Relaxed point defects in HfZrO4 (P21/c)

Each is one defect in a periodic cell, named by the atoms that it adds and removes. Nearby atoms may have rearranged, and its site needn't be the most stable one. Unless it was free, the lattice is the bulk crystal's, which may come from another functional.

One Hf vacancy (Hf11O48Zr12, charge -4), loosely relaxed in r2SCAN+rVV10:
71
Lattice="0 -9.6801 0 8.0549 -4.8401 -5.3653 9.4102 0 5.3962" pbc="T T T"
O 6.822 -11.112 -4.516
O 6.774 -6.378 -4.48
O 11.093 -13.012 -3.462
O 8.173 -8.727 -3.519
O 11.132 -8.251 -3.481
O 5.241 -8.207 -3.466
O 5.255 -3.329 -3.472
O 8.195 -13.46 -3.295
Zr 9.743 -4.827 -2.789
Hf 6.949 -12.113 -2.683
Zr 4.038 -9.676 -2.665
Zr 9.86 -9.682 -2.666
Hf 6.944 -7.225 -2.722
Hf 12.751 -7.25 -2.643
O 8.612 -6.354 -1.857
O 8.586 -11.098 -1.829
O 5.701 -10.613 -1.829
O 11.528 -10.637 -1.844
O 5.729 -5.793 -1.824
O 11.557 -5.802 -1.828
O 15.597 -13.514 -0.883
O 12.799 -13.004 -0.811
O 4.164 -8.758 -0.769
O 15.804 -8.755 -0.791
O 9.991 -8.74 -0.785
O 7.057 -8.23 -0.817
O 12.875 -8.239 -0.827
O 4.156 -3.928 -0.824
O 9.948 -3.913 -0.788
O 7 -3.333 -0.774
Zr 8.734 -12.101 0.013
Zr 14.582 -12.139 0.01
Hf 5.866 -9.694 0.046
Hf 11.683 -9.691 0.009
Zr 2.824 -7.339 -0.006
Zr 8.735 -7.26 0.014
Zr 14.645 -7.181 0.031
Hf 5.786 -4.831 0.017
Hf 11.601 -4.827 -0.02
Zr 2.888 -2.385 0.015
O 10.468 -11.189 0.8
O 7.52 -10.609 0.817
O 10.412 -6.292 0.844
O 1.663 -5.767 0.819
O 7.476 -5.78 0.813
O 13.304 -5.762 0.797
O 4.667 -1.517 0.838
O 13.313 -10.594 0.851
O 4.593 -6.284 0.853
O 1.867 -1.013 0.913
O 11.739 -8.729 1.849
O 5.911 -8.719 1.854
O 8.855 -8.167 1.885
O 5.941 -3.885 1.87
O 11.769 -3.908 1.854
O 8.882 -3.422 1.857
Hf 4.719 -7.273 2.67
Hf 10.525 -7.297 2.75
Zr 7.61 -4.84 2.694
Zr 13.431 -4.845 2.693
Hf 10.522 -2.41 2.711
Zr 7.724 -9.693 2.819
O 9.278 -1.058 3.32
O 12.215 -11.192 3.499
O 6.337 -6.27 3.508
O 12.227 -6.314 3.492
O 9.296 -5.795 3.546
O 6.377 -1.512 3.487
O 10.696 -8.146 4.506
O 10.645 -3.41 4.543
Hf 9.411 -4.841 5.394

One Zr vacancy (Hf12O48Zr11, charge -4), loosely relaxed in r2SCAN+rVV10:
71
Lattice="0 -9.6801 0 8.0549 -4.8401 -5.3653 9.4102 0 5.3962" pbc="T T T"
Hf 8.115 -4.84 -5.253
O 6.829 -6.326 -4.54
O 7.976 -13.46 -3.641
O 11.128 -12.967 -3.497
O 8.171 -8.724 -3.526
O 5.276 -8.21 -3.494
O 11.113 -8.222 -3.478
Hf 6.953 -12.132 -2.696
Hf 12.705 -12.15 -2.683
Zr 4.065 -9.697 -2.686
Zr 9.852 -9.678 -2.671
Hf 6.997 -7.206 -2.66
Hf 12.751 -7.227 -2.649
O 8.59 -11.133 -1.866
O 5.705 -5.787 -1.865
O 5.713 -10.612 -1.82
O 11.533 -10.632 -1.817
O 8.574 -6.39 -1.846
O 11.729 -5.893 -1.706
O 15.769 -13.59 -0.792
O 12.873 -13.029 -0.803
O 4.141 -8.76 -0.806
O 9.99 -8.748 -0.789
O 15.807 -8.74 -0.77
O 12.918 -8.281 -0.818
O 7.024 -8.217 -0.809
O 4.159 -3.923 -0.801
O 7.019 -3.359 -0.824
O 9.993 -3.834 -0.587
Zr 8.775 -7.169 -0.071
Hf 11.585 -4.833 -0.089
Zr 14.573 -12.117 0.011
Hf 5.841 -9.67 0.031
Hf 11.65 -9.682 0.031
Zr 14.541 -7.239 0.045
Hf 5.805 -4.848 -0.008
Zr 8.76 -2.469 -0.021
Zr 2.889 -2.369 0.04
Zr 2.872 -7.345 0.094
O 1.652 -1.006 0.612
O 7.489 -10.595 0.824
O 13.305 -10.616 0.825
O 4.624 -6.3 0.831
O 1.656 -5.766 0.811
O 7.506 -5.755 0.829
O 13.34 -5.766 0.844
O 4.627 -1.479 0.845
O 10.412 -11.095 0.888
O 16.193 -11.072 0.872
O 10.441 -6.307 0.878
O 5.936 -3.905 1.841
O 5.942 -8.731 1.888
O 11.769 -8.711 1.872
O 8.871 -8.193 1.896
O 11.73 -3.884 1.881
O 8.82 -3.313 1.949
O 14.604 -3.294 1.927
Zr 7.687 -9.695 2.709
Hf 10.528 -7.258 2.708
Zr 7.584 -4.818 2.71
Zr 13.372 -4.822 2.71
Hf 10.528 -2.418 2.707
O 12.236 -11.201 3.472
O 6.372 -6.306 3.517
O 12.185 -6.322 3.523
O 9.289 -5.805 3.546
O 6.454 -1.543 3.493
O 9.33 -0.95 3.54
O 10.619 -8.211 4.539
O 10.646 -3.419 4.53
Hf 9.407 -4.833 5.387

One interstitial O atom (Hf12O49Zr12, charge -3, atomic moments summing to 0.7 μB), loosely relaxed in r2SCAN+rVV10:
73
Lattice="0 -9.6801 0 8.0549 -4.8401 -5.3653 9.4102 0 5.3962" pbc="T T T"
O 6.877 -6.301 -4.53
O 8.227 -13.504 -3.535
O 11.206 -13.011 -3.496
O 8.173 -8.722 -3.494
O 5.281 -8.153 -3.489
O 11.086 -8.186 -3.477
O 5.321 -3.356 -3.471
Hf 6.986 -12.011 -2.73
Hf 7.005 -7.251 -2.658
Zr 4.071 -4.852 -2.668
Zr 9.945 -4.809 -2.709
Zr 9.848 -9.7 -2.592
O 11.611 -10.591 -1.867
O 5.751 -10.535 -1.919
O 8.627 -6.264 -1.892
O 11.582 -5.796 -1.858
O 8.648 -11.218 -1.812
O 2.833 -11.133 -1.849
O 5.758 -5.792 -1.832
O 14.452 -11.044 -1.677
O 12.916 -13.033 -0.939
O 10.108 -3.825 -0.866
O 6.809 -3.188 -0.916
O 15.785 -13.604 -0.794
O 4.167 -8.737 -0.775
O 9.962 -8.721 -0.781
O 15.819 -8.733 -0.809
O 7.051 -8.192 -0.824
O 12.878 -8.207 -0.797
O 4.159 -3.9 -0.821
Zr 14.492 -12.124 0.043
Hf 5.872 -9.707 -0.022
Hf 11.576 -9.69 0.005
Zr 2.842 -7.263 0.025
Zr 14.608 -7.299 -0.009
Hf 5.887 -4.849 0.036
Hf 11.739 -4.805 -0.039
Zr 2.938 -2.445 0.006
Zr 8.612 -2.724 0.068
Zr 8.546 -6.941 0.198
O 8.029 -4.831 0.352
O 10.394 -11.18 0.822
O 16.206 -11.102 0.818
O 7.498 -10.688 0.808
O 10.517 -6.263 0.818
O 4.343 -6.11 0.766
O 1.582 -5.813 0.846
O 13.394 -5.722 0.796
O 4.619 -1.481 0.832
O 1.702 -0.896 0.784
O 13.263 -10.64 0.888
O 6.676 -6.451 1.243
O 11.821 -3.842 1.833
O 5.924 -8.836 1.87
O 11.746 -8.714 1.857
O 8.886 -8.234 1.888
O 5.939 -3.872 1.852
O 8.892 -3.257 2.076
Hf 4.96 -7.104 2.49
Zr 7.714 -4.984 2.544
Hf 10.516 -7.217 2.644
Zr 7.67 -9.731 2.656
Zr 13.43 -9.614 2.712
Hf 4.732 -2.459 2.694
Hf 10.591 -2.364 2.667
O 12.231 -6.34 3.485
O 6.4 -1.509 3.496
O 9.402 -5.794 3.597
O 9.366 -0.923 3.556
O 10.609 -8.212 4.51
O 10.666 -3.362 4.549
Hf 9.408 -9.647 5.393
Hf 9.394 -4.797 5.382

One interstitial Hf atom (Hf13O48Zr12, charge +4), loosely relaxed in r2SCAN+rVV10:
73
Lattice="0 -9.6801 0 8.0549 -4.8401 -5.3653 9.4102 0 5.3962" pbc="T T T"
O 6.907 -6.386 -4.56
O 6.803 -11.217 -4.509
O 8.047 -8.775 -3.517
O 11.029 -8.1 -3.526
O 8.129 -3.98 -3.447
O 5.207 -3.3 -3.356
O 10.9 -12.885 -3.138
Zr 4.079 -9.723 -2.666
Zr 9.75 -9.468 -2.707
Hf 6.861 -7.288 -2.702
Zr 9.815 -5.043 -2.727
Hf 6.964 -12.128 -2.614
Hf 12.656 -7.32 -2.629
O 8.713 -11.196 -1.933
O 8.639 -6.502 -1.936
O 5.682 -5.806 -1.929
O 11.624 -5.788 -1.905
O 5.785 -10.568 -1.799
O 11.494 -10.581 -1.789
O 2.8 -6.379 -1.781
Zr 10.232 -12.04 -0.942
O 12.475 -12.906 -0.758
O 15.764 -8.85 -0.802
O 9.96 -8.757 -0.759
O 6.949 -8.103 -0.793
O 12.881 -8.131 -0.784
O 4.112 -4.018 -0.76
O 15.654 -13.688 -0.664
O 4.009 -8.838 -0.715
O 9.857 -4.267 -0.731
O 6.887 -3.384 -0.725
Zr 14.681 -7.267 -0.054
Hf 5.749 -5.078 -0.073
Zr 2.948 -2.445 -0.134
Hf 17.445 -9.71 0.042
Hf 5.764 -9.528 0.015
Zr 8.722 -7.279 0.023
Hf 11.676 -5.035 0.035
Hf 17.442 -4.858 0.04
Hf 11.681 -9.486 0.131
Zr 2.755 -7.298 0.109
Zr 14.478 -12.121 0.18
O 1.769 -0.875 0.706
O 10.555 -11.154 0.816
O 13.323 -10.541 0.81
O 7.574 -10.322 0.779
O 10.489 -6.462 0.843
O 4.552 -6.431 0.842
O 7.474 -5.81 0.806
O 1.671 -5.709 0.848
O 13.425 -5.731 0.771
O 4.972 -1.668 0.819
Hf 7.126 -2.514 1.038
O 14.631 -8.188 1.833
O 5.921 -3.992 1.85
O 11.634 -4.002 1.853
O 8.681 -3.345 1.948
O 5.811 -8.774 1.955
O 11.754 -8.751 1.983
O 8.796 -8.068 1.981
Hf 4.754 -7.253 2.69
Zr 13.344 -4.845 2.722
Hf 10.443 -2.448 2.671
Zr 7.623 -9.525 2.769
Hf 10.57 -7.276 2.752
Zr 7.675 -5.095 2.752
O 6.526 -1.693 3.172
O 12.21 -11.267 3.405
O 9.293 -0.913 3.508
O 6.391 -6.457 3.574
O 9.381 -5.783 3.558
O 10.52 -8.173 4.615
O 10.627 -3.353 4.561

One interstitial Zr atom (Hf12O48Zr13, charge +3, atomic moments summing to 0.8 μB), loosely relaxed in r2SCAN+rVV10:
73
Lattice="0 -9.6801 0 8.0549 -4.8401 -5.3653 9.4102 0 5.3962" pbc="T T T"
Hf 8.031 -9.676 -5.337
O 6.893 -6.354 -4.589
O 6.823 -11.155 -4.485
O 8.105 -13.618 -3.495
O 11.052 -13.024 -3.454
O 8.151 -8.751 -3.501
O 11.013 -8.162 -3.526
O 5.21 -3.316 -3.44
Zr 9.848 -9.681 -2.728
Hf 6.963 -7.264 -2.74
Zr 9.807 -4.834 -2.694
Hf 6.89 -12.122 -2.65
Hf 12.703 -12.127 -2.628
Hf 12.505 -7.333 -2.503
O 8.614 -11.193 -2.004
O 2.829 -6.355 -1.866
O 8.64 -6.361 -1.908
O 5.728 -5.795 -1.929
O 5.732 -10.608 -1.789
O 11.512 -10.65 -1.806
O 11.516 -5.784 -1.826
O 15.791 -8.795 -0.859
O 12.851 -13.055 -0.793
O 4.086 -8.771 -0.821
O 9.969 -8.801 -0.795
O 7.005 -8.104 -0.838
O 4.189 -3.955 -0.777
O 9.998 -3.923 -0.804
O 1.245 -3.345 -0.782
O 15.79 -13.608 -0.698
O 12.863 -8.184 -0.741
O 7.01 -3.301 -0.662
Zr 9.073 -11.939 -0.183
Hf 5.791 -5.079 -0.058
Zr 2.978 -2.407 -0.071
Hf 11.672 -9.667 0.047
Hf 5.786 -9.467 -0.035
Zr 2.829 -7.291 0.023
Zr 8.795 -7.254 -0.038
Zr 14.628 -7.255 -0.02
Hf 11.663 -4.844 0.04
Hf 0.046 -0.029 -0.021
Zr 14.53 -12.113 0.083
O 7.654 -10.345 0.715
O 13.349 -10.582 0.795
O 4.602 -6.421 0.822
O 10.459 -6.337 0.822
O 1.673 -5.758 0.777
O 7.533 -5.781 0.77
O 13.371 -5.741 0.78
O 1.766 -0.883 0.776
O 10.556 -11.154 0.93
O 4.836 -1.58 0.881
Zr 6.798 -2.447 1.285
O 14.697 -8.196 1.836
O 8.698 -3.276 1.839
O 5.876 -8.74 1.887
O 11.771 -8.741 1.883
O 8.841 -8.072 1.93
O 5.8 -4.12 1.941
O 11.665 -3.949 1.898
Zr 13.472 -9.703 2.681
Hf 10.612 -7.262 2.68
Zr 7.696 -5.103 2.72
Zr 13.396 -4.842 2.705
Zr 7.624 -9.443 2.768
Hf 10.462 -2.45 2.763
O 6.418 -1.602 3.267
O 12.183 -11.206 3.46
O 6.42 -6.457 3.493
O 9.252 -0.935 3.506
O 9.395 -5.792 3.566
O 10.603 -8.218 4.53

O in place of one Hf atom (Hf11O49Zr12, charge -2), loosely relaxed in r2SCAN+rVV10:
72
Lattice="0 -9.6801 0 8.0549 -4.8401 -5.3653 9.4102 0 5.3962" pbc="T T T"
O 6.845 -11.158 -4.56
O 8.181 -8.66 -3.563
O 11.164 -13.036 -3.467
O 5.326 -8.157 -3.509
O 11.134 -8.235 -3.502
O 5.273 -3.319 -3.457
O 8.321 -13.376 -3.169
Zr 9.831 -4.846 -2.785
Hf 6.965 -12.089 -2.677
Zr 9.867 -9.665 -2.678
Zr 4.03 -9.63 -2.634
Hf 6.979 -7.23 -2.639
O 5.719 -10.569 -1.864
O 11.559 -10.628 -1.854
O 2.839 -6.322 -1.886
O 8.639 -6.348 -1.851
O 8.574 -11.033 -1.801
O 5.769 -5.768 -1.845
O 11.6 -5.807 -1.829
O 7.059 -8.198 -0.86
O 12.842 -8.249 -0.865
O 12.881 -13.034 -0.823
O 15.792 -8.763 -0.778
O 4.185 -8.737 -0.779
O 9.989 -8.74 -0.772
O 4.147 -3.931 -0.823
O 9.993 -3.917 -0.778
O 6.987 -3.299 -0.762
O 15.558 -13.915 -0.566
Hf 5.869 -9.693 0.023
Hf 11.625 -9.709 0.012
Zr 2.822 -7.33 0.02
Zr 14.452 -7.323 -0.021
Zr 8.769 -7.233 0.045
Hf 5.786 -4.816 0.017
Hf 11.641 -4.844 -0.016
Zr 8.757 -2.462 -0.032
Zr 2.865 -2.375 -0.009
Zr 14.51 -12.07 0.087
O 16.543 -4.833 0.328
O 10.483 -11.202 0.783
O 7.536 -10.606 0.826
O 13.345 -10.577 0.832
O 4.615 -6.29 0.845
O 10.421 -6.29 0.845
O 16.079 -6.155 0.807
O 1.662 -5.764 0.831
O 7.487 -5.771 0.802
O 13.289 -5.815 0.816
O 4.675 -1.507 0.799
O 1.83 -1.02 0.9
O 5.952 -8.729 1.842
O 11.776 -8.699 1.824
O 11.808 -3.888 1.835
O 8.831 -8.144 1.943
O 5.944 -3.921 1.893
O 8.891 -3.414 1.852
Hf 4.701 -2.401 2.647
Zr 7.73 -9.767 2.72
Hf 4.761 -7.266 2.65
Zr 13.442 -4.855 2.706
Zr 7.65 -4.847 2.68
Hf 10.542 -2.426 2.685
Hf 10.548 -7.287 2.765
O 9.309 -1.021 3.259
O 12.233 -11.166 3.47
O 6.476 -6.403 3.523
O 9.343 -5.766 3.535
O 6.394 -1.555 3.48
O 10.696 -8.143 4.515
O 10.648 -3.398 4.516
Hf 9.421 -4.836 5.383

O in place of one Hf atom (Hf11O49Zr12, charge -4), loosely relaxed in r2SCAN+rVV10:
72
Lattice="0 -9.6801 0 8.0549 -4.8401 -5.3653 9.4102 0 5.3962" pbc="T T T"
O 6.813 -11.107 -4.49
O 6.828 -6.474 -4.481
O 11.099 -13.018 -3.465
O 8.178 -8.765 -3.508
O 11.14 -8.278 -3.489
O 5.236 -8.227 -3.46
O 5.225 -3.291 -3.428
O 8.192 -13.464 -3.299
Zr 9.746 -4.831 -2.792
Hf 6.944 -12.118 -2.672
Zr 9.864 -9.703 -2.67
Hf 6.947 -7.264 -2.704
Zr 4.045 -9.684 -2.637
Hf 12.755 -7.275 -2.64
O 8.616 -6.362 -1.873
O 8.586 -11.106 -1.807
O 11.518 -10.668 -1.83
O 5.718 -10.618 -1.802
O 5.739 -5.807 -1.839
O 11.565 -5.822 -1.822
O 1.377 -8.226 -0.904
O 12.851 -13.036 -0.825
O 4.205 -8.76 -0.759
O 15.811 -8.776 -0.784
O 10.031 -8.739 -0.814
O 7.085 -8.254 -0.798
O 12.894 -8.262 -0.821
O 4.164 -3.946 -0.806
O 9.967 -3.92 -0.782
O 7.019 -3.343 -0.764
O 15.469 -14.016 -0.421
Zr 14.562 -12.123 0.025
Hf 11.691 -9.7 0.013
Zr 2.854 -7.34 -0.013
Zr 8.77 -7.265 0.003
Zr 14.66 -7.196 0.035
Hf 0.003 -4.86 -0.003
Hf 11.615 -4.851 -0.015
Hf 5.808 -4.85 0.005
Zr 2.895 -2.397 0.024
Zr 8.748 -2.425 0.031
Hf 5.886 -9.708 0.066
O 10.48 -11.199 0.811
O 1.664 -5.795 0.811
O 7.496 -5.8 0.825
O 13.333 -5.767 0.805
O 4.68 -1.527 0.848
O 7.534 -10.62 0.873
O 13.333 -10.632 0.857
O 4.62 -6.3 0.851
O 10.444 -6.307 0.859
O 1.893 -1.018 0.92
O 11.768 -8.749 1.848
O 8.922 -8.25 1.785
O 11.774 -3.906 1.848
O 5.94 -8.723 1.888
O 5.948 -3.904 1.855
O 8.888 -3.427 1.872
Hf 4.713 -7.267 2.67
Zr 7.608 -4.845 2.704
Zr 13.425 -4.845 2.705
Hf 10.523 -2.414 2.723
Zr 7.709 -9.69 2.843
Hf 10.509 -7.352 2.763
O 9.276 -1.043 3.307
O 12.218 -11.202 3.508
O 12.215 -6.32 3.485
O 6.275 -6.218 3.53
O 9.307 -5.816 3.539
O 6.388 -1.56 3.47
O 8.04 -8.071 4.151
O 10.648 -3.418 4.55

O in place of one Hf atom (Hf11O49Zr12, charge -6), loosely relaxed in r2SCAN+rVV10:
72
Lattice="0 -9.6801 0 8.0549 -4.8401 -5.3653 9.4102 0 5.3962" pbc="T T T"
O 6.889 -11.135 -4.479
O 6.774 -6.431 -4.506
O 8.2 -8.724 -3.566
O 11.132 -8.219 -3.481
O 5.309 -3.402 -3.493
O 11.18 -13.075 -3.421
O 5.275 -8.183 -3.362
O 8.26 -13.487 -3.234
Hf 6.97 -12.131 -2.692
Hf 6.998 -7.222 -2.713
Zr 9.814 -4.863 -2.741
Hf 12.827 -12.201 -2.578
Zr 4.021 -9.639 -2.607
Zr 9.85 -9.634 -2.621
Hf 12.789 -7.315 -2.601
O 11.561 -10.562 -2.068
O 2.882 -6.351 -1.877
O 8.694 -6.392 -1.855
O 8.594 -11.102 -1.799
O 5.704 -10.679 -1.821
O 5.792 -5.801 -1.815
O 11.605 -5.843 -1.789
O 13.64 -13.782 -1.261
O 1.48 -8.253 -0.934
O 7.198 -8.309 -0.883
O 15.853 -8.826 -0.777
O 12.918 -8.371 -0.835
O 4.2 -3.949 -0.793
O 10.044 -3.903 -0.772
O 1.277 -3.415 -0.821
O 7.036 -3.36 -0.753
O 4.27 -8.762 -0.714
O 10.108 -8.829 -0.742
O 12.382 -12.138 -0.432
Hf 11.858 -10.039 -0.061
Hf 11.847 -4.631 -0.103
Zr 14.577 -12.229 -0.009
Hf 5.992 -9.726 0.025
Zr 2.916 -7.357 0.044
Zr 8.915 -7.298 0.036
Hf 0.054 -4.914 -0.004
Hf 5.835 -4.896 0.046
Zr 2.953 -2.37 0.032
Zr 14.625 -7.313 0.085
Zr 8.734 -2.431 0.057
O 10.524 -6.29 0.839
O 1.711 -5.816 0.844
O 7.557 -5.813 0.794
O 13.341 -5.809 0.844
O 10.407 -11.146 0.894
O 7.551 -10.661 0.893
O 13.605 -10.493 0.941
O 4.674 -6.339 0.885
O 4.729 -1.533 0.878
O 1.92 -1.002 0.923
O 6.042 -8.619 1.7
O 11.784 -8.821 1.786
O 8.897 -8.188 1.887
O 5.995 -3.938 1.881
O 11.828 -3.889 1.868
O 8.926 -3.459 1.88
Hf 10.598 -7.386 2.714
Zr 7.686 -4.909 2.69
Zr 13.424 -4.863 2.719
Hf 10.445 -2.349 2.791
Zr 7.542 -9.568 3.019
O 9.157 -1.058 3.35
O 12.204 -11.178 3.518
O 6.396 -6.297 3.504
O 9.392 -5.837 3.539
O 6.436 -1.646 3.537
O 8.01 -8.396 4.514

O in place of one Hf atom (Hf11O49Zr12, charge -1, atomic moments summing to 0.9 μB), loosely relaxed in r2SCAN+rVV10:
72
Lattice="0 -9.6801 0 8.0549 -4.8401 -5.3653 9.4102 0 5.3962" pbc="T T T"
O 6.839 -11.146 -4.551
O 11.13 -13.024 -3.451
O 8.177 -8.653 -3.55
O 11.125 -8.23 -3.502
O 5.327 -8.117 -3.512
O 5.27 -3.325 -3.474
O 8.209 -13.467 -3.257
Zr 9.806 -4.854 -2.799
Hf 6.944 -12.081 -2.667
Zr 9.878 -9.675 -2.684
Zr 4.016 -9.607 -2.623
Hf 6.973 -7.287 -2.553
O 5.718 -10.556 -1.868
O 2.83 -6.327 -1.881
O 5.769 -5.77 -1.865
O 8.594 -11.088 -1.837
O 11.564 -10.632 -1.839
O 8.633 -6.355 -1.843
O 11.572 -5.814 -1.845
O 12.833 -8.245 -0.87
O 12.924 -13.06 -0.817
O 4.193 -8.723 -0.775
O 9.978 -8.746 -0.774
O 15.797 -8.723 -0.775
O 7.07 -8.214 -0.817
O 4.151 -3.927 -0.822
O 9.995 -3.919 -0.796
O 6.993 -3.304 -0.768
O 15.723 -13.918 -0.51
Hf 5.85 -9.698 0.036
Hf 11.6 -9.704 0.018
Zr 2.819 -7.319 0.032
Zr 14.4 -7.343 -0.031
Hf 5.785 -4.825 0.016
Hf 11.647 -4.844 -0.031
Zr 8.763 -2.484 -0.036
Zr 2.857 -2.383 -0.013
Zr 14.488 -12.021 0.105
Zr 8.797 -7.208 0.06
O 16.676 -4.889 0.266
O 10.474 -11.196 0.792
O 7.542 -10.614 0.817
O 13.354 -10.545 0.827
O 16.167 -6.068 0.761
O 1.661 -5.752 0.822
O 7.492 -5.765 0.804
O 13.318 -5.798 0.809
O 4.659 -1.502 0.793
O 4.622 -6.296 0.855
O 10.441 -6.29 0.857
O 1.8 -1.007 0.877
O 11.774 -8.69 1.829
O 11.799 -3.889 1.824
O 8.89 -3.417 1.848
O 5.939 -8.748 1.852
O 5.94 -3.906 1.885
O 8.831 -8.151 1.951
Hf 4.692 -2.392 2.631
Zr 7.733 -9.793 2.671
Hf 4.761 -7.275 2.657
Zr 7.639 -4.841 2.681
Zr 13.421 -4.848 2.713
Hf 10.54 -2.432 2.683
Hf 10.536 -7.281 2.785
O 9.293 -1.036 3.302
O 12.233 -11.16 3.464
O 6.475 -6.401 3.526
O 9.329 -5.763 3.546
O 6.378 -1.527 3.495
O 10.694 -8.156 4.532
O 10.649 -3.399 4.514
Hf 9.411 -4.827 5.392

O in place of one Hf atom (Hf11O49Zr12, charge -3, atomic moments summing to 0.9 μB), loosely relaxed in r2SCAN+rVV10:
72
Lattice="0 -9.6801 0 8.0549 -4.8401 -5.3653 9.4102 0 5.3962" pbc="T T T"
Hf 8.07 -9.687 -5.356
O 6.808 -11.089 -4.47
O 6.803 -6.415 -4.48
O 8.202 -8.742 -3.507
O 11.146 -8.268 -3.483
O 5.262 -8.231 -3.46
O 11.117 -13.023 -3.439
O 5.25 -3.295 -3.431
O 8.201 -13.46 -3.316
Zr 9.754 -4.843 -2.8
Zr 9.886 -9.703 -2.67
Hf 6.964 -7.249 -2.709
Zr 4.036 -4.864 -2.686
Hf 6.963 -12.111 -2.649
Zr 4.041 -9.643 -2.599
Hf 12.768 -7.274 -2.638
O 8.63 -6.358 -1.863
O 2.833 -6.331 -1.887
O 8.607 -11.111 -1.805
O 11.56 -10.654 -1.814
O 5.714 -10.608 -1.797
O 5.751 -5.804 -1.826
O 11.586 -5.82 -1.828
O 12.878 -13.029 -0.787
O 15.818 -8.782 -0.779
O 10.014 -8.74 -0.801
O 12.892 -8.254 -0.808
O 7.081 -8.244 -0.799
O 4.174 -3.947 -0.81
O 9.994 -3.924 -0.789
O 7.032 -3.348 -0.754
O 4.19 -8.763 -0.731
O 15.353 -14.041 -0.482
Hf 11.658 -9.661 0.022
Zr 2.832 -7.345 0.024
Zr 8.751 -7.259 0.015
Zr 14.656 -7.218 0.035
Hf 5.802 -4.853 0.024
Hf 11.64 -4.868 -0.019
Zr 8.789 -2.47 0.005
Zr 2.912 -2.395 0.027
Zr 14.495 -12.013 0.123
Hf 5.883 -9.698 0.068
O 10.483 -11.186 0.825
O 7.562 -10.627 0.844
O 1.666 -5.795 0.825
O 7.501 -5.797 0.828
O 13.341 -5.781 0.805
O 4.698 -1.531 0.85
O 13.319 -10.591 0.874
O 4.621 -6.312 0.868
O 10.439 -6.297 0.852
O 1.889 -0.998 0.89
O 8.915 -8.23 1.839
O 5.968 -8.739 1.902
O 11.769 -8.729 1.866
O 5.948 -3.932 1.887
O 11.793 -3.916 1.852
O 8.906 -3.43 1.876
Zr 7.775 -9.791 2.725
Hf 4.744 -7.286 2.68
Hf 10.547 -7.3 2.744
Zr 7.631 -4.85 2.701
Hf 10.562 -2.437 2.716
O 9.308 -1.063 3.365
O 12.237 -11.204 3.502
O 6.381 -6.316 3.55
O 6.424 -1.578 3.457
O 9.312 -5.823 3.562
O 8.085 -8.218 4.331
O 10.734 -8.18 4.501
O 10.666 -3.423 4.55

O in place of one Hf atom (Hf11O49Zr12, charge -5, atomic moments summing to 0.9 μB), loosely relaxed in r2SCAN+rVV10:
72
Lattice="0 -9.6801 0 8.0549 -4.8401 -5.3653 9.4102 0 5.3962" pbc="T T T"
O 6.875 -11.14 -4.496
O 6.793 -6.402 -4.488
O 8.201 -8.731 -3.552
O 11.152 -8.224 -3.479
O 5.308 -3.394 -3.481
O 11.163 -13.067 -3.421
O 5.283 -8.188 -3.396
O 8.247 -13.483 -3.251
Zr 9.796 -4.867 -2.766
Hf 6.979 -12.121 -2.685
Hf 6.996 -7.232 -2.713
Zr 4.054 -4.881 -2.67
Hf 12.813 -12.187 -2.618
Zr 4.043 -9.645 -2.615
Zr 9.865 -9.641 -2.629
Hf 12.793 -7.281 -2.615
O 11.575 -10.559 -2.007
O 8.685 -6.394 -1.864
O 2.884 -6.349 -1.868
O 8.614 -11.106 -1.804
O 5.723 -10.652 -1.825
O 11.569 -5.862 -1.793
O 5.795 -5.812 -1.798
O 13.477 -13.733 -1.177
O 7.186 -8.293 -0.857
O 1.448 -8.238 -0.925
O 15.86 -8.797 -0.782
O 12.937 -8.318 -0.834
O 4.203 -3.954 -0.791
O 9.994 -3.943 -0.773
O 1.284 -3.423 -0.825
O 7.035 -3.351 -0.753
O 4.264 -8.757 -0.72
O 10.109 -8.795 -0.744
O 12.375 -12.289 -0.442
Zr 14.6 -12.226 0.013
Hf 11.842 -9.912 -0.043
Hf 5.975 -9.719 0.038
Zr 2.9 -7.357 0.038
Zr 8.869 -7.289 0.018
Hf 0.053 -4.903 0.002
Hf 11.724 -4.753 -0.037
Zr 2.951 -2.38 0.027
Zr 8.75 -2.445 0.045
Zr 14.655 -7.262 0.072
Hf 5.834 -4.878 0.053
O 10.481 -11.192 0.844
O 10.51 -6.279 0.845
O 1.712 -5.808 0.846
O 7.549 -5.814 0.812
O 7.581 -10.641 0.874
O 13.552 -10.511 0.916
O 4.669 -6.333 0.895
O 13.331 -5.829 0.86
O 4.734 -1.526 0.868
O 1.922 -1.002 0.904
O 11.791 -8.787 1.789
O 6.045 -8.651 1.752
O 8.931 -8.188 1.871
O 6.003 -3.917 1.891
O 11.819 -3.931 1.897
O 8.932 -3.463 1.877
Hf 10.608 -7.357 2.732
Zr 7.673 -4.901 2.705
Hf 10.524 -2.417 2.756
Zr 7.704 -9.619 2.928
O 9.258 -1.07 3.309
O 12.24 -11.197 3.504
O 6.371 -6.3 3.533
O 9.376 -5.837 3.545
O 6.42 -1.531 3.538
O 7.934 -8.46 4.488
